Relaxed structures: Fr2GeCl4

In Fr2GeCl4, every Ge atom was replaced by Ca, Sn or Ba. Each began in the structure of Fr2GeCl4, and the atoms and the lattice relaxed within its symmetry.

Fr2GeCl4 (I4/mmm), relaxed in r2SCAN (our DFT code):
{"group": "I4/mmm", "cell": {"a": 5.299, "c": 17.566}, "sites": [["Cl", "4c", 0, 0.5, 0], ["Cl", "4e", 0, 0, 0.1522], ["Fr", "4e", 0, 0, 0.3566], ["Ge", "2a", 0, 0, 0]]}

Fr2GeCl4 (I4/mmm), relaxed in PBEsol (our DFT code):
{"group": "I4/mmm", "cell": {"a": 5.232, "c": 17.279}, "sites": [["Cl", "4c", 0, 0.5, 0], ["Cl", "4e", 0, 0, 0.1532], ["Fr", "4e", 0, 0, 0.3571], ["Ge", "2a", 0, 0, 0]]}

Fr2GeCl4 (I4/mmm), relaxed in MS0 (VASP):
{"group": "I4/mmm", "cell": {"a": 5.319, "c": 17.502}, "sites": [["Cl", "4c", 0, 0.5, 0], ["Cl", "4e", 0, 0, 0.1527], ["Fr", "4e", 0, 0, 0.3563], ["Ge", "2a", 0, 0, 0]]}

Fr2CaCl4 (I4/mmm), relaxed in PBEsol (our DFT code):
{"group": "I4/mmm", "cell": {"a": 5.347, "c": 17.349}, "sites": [["Ca", "2a", 0, 0, 0], ["Cl", "4c", 0, 0.5, 0], ["Cl", "4e", 0, 0, 0.1557], ["Fr", "4e", 0, 0, 0.3564]]}

Fr2CaCl4 (I4/mmm), relaxed in MS0 (VASP):
{"group": "I4/mmm", "cell": {"a": 5.433, "c": 17.652}, "sites": [["Ca", "2a", 0, 0, 0], ["Cl", "4c", 0, 0.5, 0], ["Cl", "4e", 0, 0, 0.1555], ["Fr", "4e", 0, 0, 0.3556]]}

Fr2SnCl4 (I4/mmm), relaxed in r2SCAN (our DFT code):
{"group": "I4/mmm", "cell": {"a": 5.56, "c": 17.711}, "sites": [["Cl", "4c", 0, 0.5, 0], ["Cl", "4e", 0, 0, 0.1595], ["Fr", "4e", 0, 0, 0.3583], ["Sn", "2a", 0, 0, 0]]}

Fr2SnCl4 (I4/mmm), relaxed in PBEsol (our DFT code):
{"group": "I4/mmm", "cell": {"a": 5.503, "c": 17.382}, "sites": [["Cl", "4c", 0, 0.5, 0], ["Cl", "4e", 0, 0, 0.1607], ["Fr", "4e", 0, 0, 0.3588], ["Sn", "2a", 0, 0, 0]]}

Fr2SnCl4 (I4/mmm), relaxed in MS0 (VASP):
{"group": "I4/mmm", "cell": {"a": 5.567, "c": 17.695}, "sites": [["Cl", "4c", 0, 0.5, 0], ["Cl", "4e", 0, 0, 0.1598], ["Fr", "4e", 0, 0, 0.3579], ["Sn", "2a", 0, 0, 0]]}

Fr2BaCl4 (I4/mmm), relaxed in r2SCAN (our DFT code):
{"group": "I4/mmm", "cell": {"a": 5.953, "c": 17.907}, "sites": [["Ba", "2a", 0, 0, 0], ["Cl", "4c", 0, 0.5, 0], ["Cl", "4e", 0, 0, 0.1682], ["Fr", "4e", 0, 0, 0.3594]]}

Fr2BaCl4 (I4/mmm), relaxed in MS0 (VASP):
{"group": "I4/mmm", "cell": {"a": 5.961, "c": 17.862}, "sites": [["Ba", "2a", 0, 0, 0], ["Cl", "4c", 0, 0.5, 0], ["Cl", "4e", 0, 0, 0.1688], ["Fr", "4e", 0, 0, 0.3587]]}

Fr2SnCl4 (I4/mmm), held on the lattice of Fr2GeCl4, relaxed in r2SCAN (our DFT code):
{"group": "I4/mmm", "cell": {"a": 5.299, "c": 17.575}, "sites": [["Cl", "4c", 0, 0.5, 0], ["Cl", "4e", 0, 0, 0.1613], ["Fr", "4e", 0, 0, 0.3557], ["Sn", "2a", 0, 0, 0]]}

Fr2SnCl4 (I4/mmm), held on the lattice of Fr2GeCl4, relaxed in PBEsol (our DFT code):
{"group": "I4/mmm", "cell": {"a": 5.232, "c": 17.276}, "sites": [["Cl", "4c", 0, 0.5, 0], ["Cl", "4e", 0, 0, 0.1622], ["Fr", "4e", 0, 0, 0.3565], ["Sn", "2a", 0, 0, 0]]}

Fr2SnCl4 (I4/mmm), held on the lattice of Fr2GeCl4, relaxed in MS0 (VASP):
{"group": "I4/mmm", "cell": {"a": 5.318, "c": 17.501}, "sites": [["Cl", "4c", 0, 0.5, 0], ["Cl", "4e", 0, 0, 0.1618], ["Fr", "4e", 0, 0, 0.3555], ["Sn", "2a", 0, 0, 0]]}
